Relaxed point defects in BaSn3O4 (P-62c)

Each is one defect in a periodic cell, named by the atoms that it adds and removes. Nearby atoms may have rearranged, and its site needn't be the most stable one. Unless it was free, the lattice is the bulk crystal's, which may come from another functional.

One interstitial Fe atom (Ba6FeO24Sn18, charge +2, atomic moments summing to 3.8 μB), loosely relaxed in HSE06:
49
Lattice="7.7079 0 -6.0686 -3.8539 6.6752 -6.0686 3.8539 6.6752 6.0686" pbc="T T T"
Sn 1.895 5.464 -7.588
Sn 5.881 5.583 -7.585
Sn 3.792 8.967 -7.602
O 6.092 2.817 -6.083
O 2.398 4.153 -6.079
Fe -3.786 6.653 -6.08
O -0.726 6.655 -6.074
O 6.776 6.668 -6.073
O 2.408 9.192 -6.087
O 6.123 10.573 -6.091
Sn 5.762 1.408 -4.626
Sn 3.784 4.411 -4.559
Sn -1.669 7.698 -4.573
Sn 5.862 7.742 -4.557
Sn 1.942 7.875 -4.562
Sn 7.485 10.964 -4.602
Ba 3.767 11.073 -4.556
O 3.864 2.225 -4.521
Ba 0.071 4.403 -4.537
Ba 7.699 4.551 -4.539
O 0.009 8.892 -4.531
O 7.714 8.91 -4.516
O 6.262 2.571 -3.052
O 6.202 10.814 -3.052
O 2.416 4.115 -3.028
O -0.887 6.649 -3.04
O 6.796 6.703 -3.026
O 2.372 9.2 -3.03
O 0.027 4.449 -1.551
Ba 3.922 2.288 -1.543
Sn -0.226 2.398 -1.463
O 7.699 4.466 -1.547
Sn 9.595 5.285 -1.485
Sn 1.942 5.424 -1.509
Sn 5.889 5.637 -1.511
Ba 0.027 8.813 -1.526
Sn 3.743 8.944 -1.51
Ba 7.614 8.948 -1.542
O 3.843 11.094 -1.546
Sn 2.178 12.306 -1.513
O 2.389 4.093 0.009
O 6.832 6.682 0.006
O 2.365 9.237 0.006
Sn 3.763 4.358 1.516
Sn 5.921 7.745 1.515
Sn 1.902 7.922 1.519
O 2.37 4.092 3.024
O 6.839 6.659 3.02
O 2.376 9.248 3.031

One interstitial Fe atom (Ba6FeO24Sn18, charge +1, atomic moments summing to 2.9 μB), loosely relaxed in HSE06:
49
Lattice="7.7079 0 -6.0686 -3.8539 6.6752 -6.0686 3.8539 6.6752 6.0686" pbc="T T T"
Sn 1.878 5.464 -7.598
Sn 5.889 5.567 -7.599
Sn 3.805 8.987 -7.602
O 6.064 2.868 -6.087
O 2.397 4.157 -6.082
Fe -3.851 6.676 -6.062
O -0.534 6.655 -6.078
O 6.775 6.657 -6.08
O 2.41 9.199 -6.088
O 6.047 10.483 -6.083
Sn 5.782 1.421 -4.641
Sn 3.793 4.422 -4.572
Sn -1.659 7.634 -4.644
Sn 5.852 7.745 -4.575
Sn 1.936 7.863 -4.579
Sn 7.445 10.972 -4.643
O 3.865 2.244 -4.515
Ba 0.084 4.377 -4.529
Ba 7.718 4.551 -4.524
O 0.015 8.885 -4.524
O 7.701 8.898 -4.521
Ba 3.748 11.085 -4.528
O 6.267 2.598 -3.055
O -0.877 6.622 -3.06
O 6.185 10.796 -3.056
O 2.43 4.132 -3.028
O 6.782 6.707 -3.03
O 2.367 9.183 -3.032
O 0.034 4.443 -1.558
O 7.698 4.476 -1.555
Ba 0.013 8.789 -1.552
Ba 7.609 8.95 -1.554
O 3.834 11.093 -1.56
Ba 3.942 2.307 -1.549
Sn 1.933 5.433 -1.51
Sn 5.893 5.634 -1.512
Sn 3.743 8.953 -1.516
Sn -0.232 2.373 -1.44
Sn 9.624 5.279 -1.435
Sn 2.18 12.367 -1.436
O 2.401 4.115 0.012
O 6.807 6.691 0.016
O 2.365 9.219 0.005
Sn 3.771 4.342 1.533
Sn 5.923 7.767 1.533
Sn 1.885 7.921 1.526
O 2.384 4.089 3.043
O 6.832 6.683 3.04
O 2.364 9.246 3.036

One interstitial Fe atom (Ba6FeO24Sn18, atomic moments summing to 2.3 μB), loosely relaxed in HSE06:
49
Lattice="7.7079 0 -6.0686 -3.8539 6.6752 -6.0686 3.8539 6.6752 6.0686" pbc="T T T"
Sn 1.847 5.459 -7.595
Sn 5.909 5.54 -7.594
Sn 3.816 9.016 -7.597
O 6.045 2.921 -6.083
O 2.387 4.144 -6.082
O -0.492 6.645 -6.073
Fe -3.852 6.675 -6.064
O 6.789 6.657 -6.079
O 2.402 9.21 -6.087
O 6.015 10.45 -6.08
Sn 5.861 1.412 -4.666
Sn -1.703 7.577 -4.662
Sn 7.415 11.043 -4.664
Sn 3.803 4.393 -4.582
Sn 5.868 7.768 -4.581
Sn 1.906 7.865 -4.585
O 3.892 2.226 -4.518
Ba 0.075 4.362 -4.52
Ba 7.735 4.551 -4.518
O -0.01 8.874 -4.528
O 7.701 8.927 -4.527
Ba 3.745 11.099 -4.522
O 6.281 2.61 -3.055
O -0.868 6.605 -3.057
O 6.164 10.797 -3.055
O 2.444 4.113 -3.028
O 6.793 6.728 -3.031
O 2.347 9.183 -3.035
Ba 3.949 2.27 -1.56
O 0.046 4.411 -1.556
O 7.716 4.501 -1.555
Ba -0.006 8.797 -1.559
Ba 7.625 8.974 -1.562
O 3.8 11.099 -1.555
Sn 1.923 5.421 -1.52
Sn 5.909 5.635 -1.522
Sn 3.735 8.968 -1.526
Sn -0.249 2.303 -1.405
Sn 9.69 5.304 -1.403
Sn 2.124 12.417 -1.404
O 2.413 4.118 0.007
O 6.799 6.699 0.013
O 2.366 9.209 0.004
Sn 3.78 4.326 1.536
Sn 5.934 7.785 1.536
Sn 1.865 7.921 1.529
O 2.392 4.099 3.046
O 6.819 6.679 3.039
O 2.367 9.234 3.039

One interstitial Fe atom (Ba6FeO24Sn18, charge -1, atomic moments summing to 2.8 μB), relaxed in HSE06:
49
Lattice="7.7079 0 -6.0686 -3.8539 6.6752 -6.0686 3.8539 6.6752 6.0686" pbc="T T T"
Sn 1.861 5.471 -7.601
Sn 5.902 5.538 -7.595
Sn 3.816 9.005 -7.598
O 6.059 2.872 -6.084
O 2.383 4.145 -6.089
Fe -3.846 6.675 -6.059
O -0.538 6.66 -6.067
O 6.789 6.652 -6.08
O 2.394 9.219 -6.091
O 6.046 10.483 -6.08
Sn 5.837 1.353 -4.655
Sn 7.474 11.052 -4.657
Sn 3.795 4.392 -4.588
Sn -1.739 7.616 -4.639
Sn 5.865 7.765 -4.587
Sn 1.904 7.871 -4.59
O 3.858 2.246 -4.534
Ba 0.049 4.373 -4.514
Ba 7.751 4.526 -4.513
O 0.013 8.893 -4.532
O 7.695 8.897 -4.537
Ba 3.771 11.121 -4.518
O 6.284 2.589 -3.062
O -0.874 6.61 -3.054
O 6.189 10.806 -3.057
O 2.433 4.139 -3.033
O 6.771 6.702 -3.038
O 2.38 9.178 -3.042
Ba 3.927 2.263 -1.567
Ba 0.003 8.822 -1.563
Ba 7.641 8.942 -1.567
O 0.034 4.428 -1.537
O 7.709 4.479 -1.539
Sn 1.911 5.434 -1.513
Sn 5.905 5.617 -1.514
Sn 3.754 8.975 -1.519
O 3.828 11.106 -1.54
Sn -0.212 2.275 -1.419
Sn 9.692 5.353 -1.409
Sn 2.092 12.397 -1.41
O 2.409 4.125 0.008
O 6.785 6.7 0.009
O 2.37 9.196 0.002
Sn 3.787 4.349 1.529
Sn 5.909 7.788 1.534
Sn 1.868 7.896 1.53
O 6.798 6.691 3.043
O 2.369 9.211 3.039
O 2.417 4.123 3.053

One interstitial Fe atom (Ba6FeO24Sn18, charge -2, atomic moments summing to 2.4 μB), loosely relaxed in HSE06:
49
Lattice="7.7079 0 -6.0686 -3.8539 6.6752 -6.0686 3.8539 6.6752 6.0686" pbc="T T T"
Sn 1.889 5.476 -7.608
Sn 5.898 5.535 -7.595
Sn 3.81 9.002 -7.6
O 6.069 2.833 -6.092
O 2.387 4.146 -6.093
O 6.784 6.638 -6.076
O -0.535 6.683 -6.074
O 2.377 9.219 -6.097
O 6.054 10.531 -6.076
Fe -3.811 6.678 -6.03
Sn 5.811 1.307 -4.661
Sn 7.519 11.048 -4.653
O 3.819 2.254 -4.556
Sn 3.791 4.385 -4.596
Sn -1.762 7.637 -4.637
Sn 5.847 7.751 -4.598
Sn 1.892 7.88 -4.59
Ba 0.045 4.374 -4.505
Ba 7.77 4.505 -4.494
O 0.03 8.924 -4.52
O 7.68 8.867 -4.546
Ba 3.801 11.128 -4.531
O 6.27 2.544 -3.071
O -0.889 6.622 -3.054
O 6.216 10.804 -3.055
O 2.433 4.167 -3.032
O 6.721 6.68 -3.044
O 2.403 9.179 -3.039
Ba 3.905 2.249 -1.571
Ba -0.009 8.85 -1.57
Ba 7.641 8.902 -1.57
O 0.033 4.45 -1.532
O 7.67 4.45 -1.549
Sn 1.909 5.459 -1.506
Sn 5.88 5.589 -1.51
Sn 3.768 8.972 -1.509
O 3.865 11.107 -1.522
Sn -0.17 2.265 -1.421
Sn 9.704 5.437 -1.409
Sn 2.099 12.365 -1.409
O 2.41 4.149 0.014
O 6.745 6.696 0.004
O 2.367 9.19 0.004
Sn 3.808 4.382 1.52
Sn 5.874 7.784 1.54
Sn 1.868 7.873 1.529
O 6.786 6.685 3.038
O 2.386 9.181 3.04
O 2.458 4.187 3.062

One interstitial Fe atom (Ba6FeO24Sn18, charge -4), loosely relaxed in HSE06:
49
Lattice="7.7079 0 -6.0686 -3.8539 6.6752 -6.0686 3.8539 6.6752 6.0686" pbc="T T T"
Fe 3.868 6.681 -12.112
Sn 1.85 5.481 -7.602
Sn 5.902 5.515 -7.594
Sn 3.828 9.01 -7.601
O 6.069 2.804 -6.083
O 2.393 4.157 -6.095
O -0.603 6.688 -6.064
O 6.779 6.655 -6.087
O 2.384 9.205 -6.105
O 6.112 10.538 -6.076
Sn 5.928 1.186 -4.683
Sn -1.933 7.615 -4.654
Sn 7.58 11.213 -4.677
Sn 3.796 4.354 -4.588
Sn 5.896 7.786 -4.59
Sn 1.865 7.889 -4.593
O 3.783 2.262 -4.53
Ba -0.022 4.381 -4.506
Ba 7.784 4.46 -4.502
O 7.714 8.832 -4.526
O 0.058 8.953 -4.523
Ba 3.825 11.18 -4.511
O 6.313 2.512 -3.084
O -0.947 6.61 -3.073
O 6.741 6.656 -3.051
O 2.44 9.175 -3.06
O 6.251 10.867 -3.073
O 2.411 4.181 -3.04
Ba 3.894 2.203 -1.591
Ba -0.028 8.878 -1.592
Ba 7.701 8.933 -1.583
O 7.672 4.444 -1.519
O 0.023 4.471 -1.515
Sn 1.874 5.46 -1.515
Sn 5.898 5.573 -1.515
Sn 3.798 8.992 -1.523
O 3.88 11.092 -1.529
Sn -0.143 2.107 -1.374
Sn 9.806 5.506 -1.363
Sn 1.91 12.422 -1.358
O 2.42 4.174 0.006
O 6.729 6.706 -0.002
O 2.396 9.147 -0.008
Sn 3.826 4.384 1.516
Sn 1.866 7.842 1.522
Sn 5.858 7.814 1.527
O 2.488 4.225 3.07
O 6.676 6.697 3.058
O 2.418 9.106 3.053

One interstitial Fe atom (Ba6FeO24Sn18, charge -3, atomic moments summing to 1.9 μB), relaxed in HSE06:
49
Lattice="7.7079 0 -6.0686 -3.8539 6.6752 -6.0686 3.8539 6.6752 6.0686" pbc="T T T"
Sn 1.887 5.468 -7.608
Sn 5.892 5.535 -7.607
Sn 3.798 8.977 -7.612
O 6.063 2.95 -6.082
O 2.414 4.144 -6.1
O 6.784 6.639 -6.085
O -0.713 6.674 -6.072
O 2.399 9.226 -6.092
O 6.112 10.417 -6.089
Sn 5.783 1.394 -4.663
Sn 7.585 11.098 -4.661
Sn 3.802 4.401 -4.593
Sn -1.885 7.673 -4.613
Sn 5.893 7.758 -4.587
Sn 1.884 7.887 -4.597
O 0.052 8.938 -4.553
O 3.811 2.264 -4.533
Ba -0.006 4.396 -4.513
Ba 7.788 4.508 -4.534
O 7.725 8.79 -4.513
Ba 3.855 11.133 -4.505
O -0.923 6.651 -3.067
O 2.451 9.162 -3.056
O 6.256 10.815 -3.06
O 6.235 2.597 -3.046
O 2.435 4.179 -3.043
O 6.765 6.646 -3.036
O 0.034 4.506 -1.565
Ba 0.028 8.825 -1.568
Ba 7.702 8.929 -1.602
Ba 3.843 2.232 -1.532
O 7.701 4.437 -1.524
Sn 1.9 5.476 -1.532
Sn 5.908 5.583 -1.503
Sn 3.813 8.974 -1.515
O 3.891 11.096 -1.515
Sn -0.144 2.218 -1.416
Sn 9.689 5.353 -1.38
Sn 1.977 12.333 -1.437
O 2.426 4.199 0.008
O 6.782 6.688 0.009
O 2.417 9.128 -0.002
Fe 11.376 6.712 0.062
Sn 3.818 4.387 1.533
Sn 1.904 7.839 1.543
Sn 5.875 7.769 1.536
O 6.775 6.679 3.043
O 2.418 9.175 3.03
O 2.458 4.158 3.066

One interstitial Fe atom (Ba6FeO24Sn18, charge +3, atomic moments summing to 2.9 μB), relaxed in HSE06:
49
Lattice="7.7079 0 -6.0686 -3.8539 6.6752 -6.0686 3.8539 6.6752 6.0686" pbc="T T T"
Sn 1.895 5.48 -7.583
Sn 5.893 5.585 -7.611
Sn 3.802 8.964 -7.606
O 6.078 2.816 -6.088
O 2.399 4.152 -6.089
O -0.647 6.668 -6.07
O 6.753 6.665 -6.083
O 2.419 9.191 -6.09
O 6.113 10.606 -6.095
Sn 5.764 1.401 -4.641
Sn 3.781 4.407 -4.568
Sn -1.651 7.687 -4.591
Sn 5.846 7.732 -4.558
Sn 1.947 7.871 -4.562
Sn 7.452 10.955 -4.608
O 3.869 2.211 -4.52
Ba 0.104 4.38 -4.524
Ba 7.704 4.563 -4.543
O 0.005 8.902 -4.519
O 7.71 8.929 -4.518
Ba 3.752 11.073 -4.546
O 6.279 2.548 -3.069
O 6.199 10.828 -3.056
O 2.434 4.126 -3.027
O -0.871 6.645 -3.049
O 6.784 6.706 -3.028
O 2.366 9.198 -3.026
O 7.691 4.471 -1.555
Ba 3.951 2.301 -1.544
O 0.032 4.431 -1.548
Sn 9.567 5.304 -1.507
Sn 1.947 5.435 -1.509
Sn 5.887 5.643 -1.506
Ba 0.033 8.802 -1.537
Sn 3.729 8.939 -1.506
Ba 7.603 8.931 -1.544
O 3.829 11.106 -1.535
Sn 2.212 12.356 -1.471
Sn -0.234 2.386 -1.446
O 2.397 4.093 0.004
O 6.819 6.681 0.016
O 2.363 9.232 0.018
Fe 0.022 13.308 -0.008
Sn 3.74 4.357 1.529
Sn 5.915 7.75 1.524
Sn 1.904 7.905 1.52
O 2.351 4.09 3.025
O 6.832 6.663 3.033
O 2.397 9.219 3.036
